Relaxed structures: Cu3PAs

In Cu3PAs, every As atom was replaced by Sb or Bi. Each began in the structure of Cu3PAs, and the atoms and the lattice relaxed within its symmetry.

Cu3PSb (Pmm2), held on the lattice of Cu3PAs, relaxed in PBEsol (VASP):
{"group": "Pmm2", "cell": {"a": 3.743, "b": 3.851, "c": 5.468}, "sites": [["Cu", "1a", 0, 0, 0.1725], ["Cu", "1d", 0.5, 0.5, 0.1468], ["Cu", "1d", 0.5, 0.5, 0.5873], ["P", "1b", 0, 0.5, 0.3859], ["Sb", "1c", 0.5, 0, 0.8515]]}
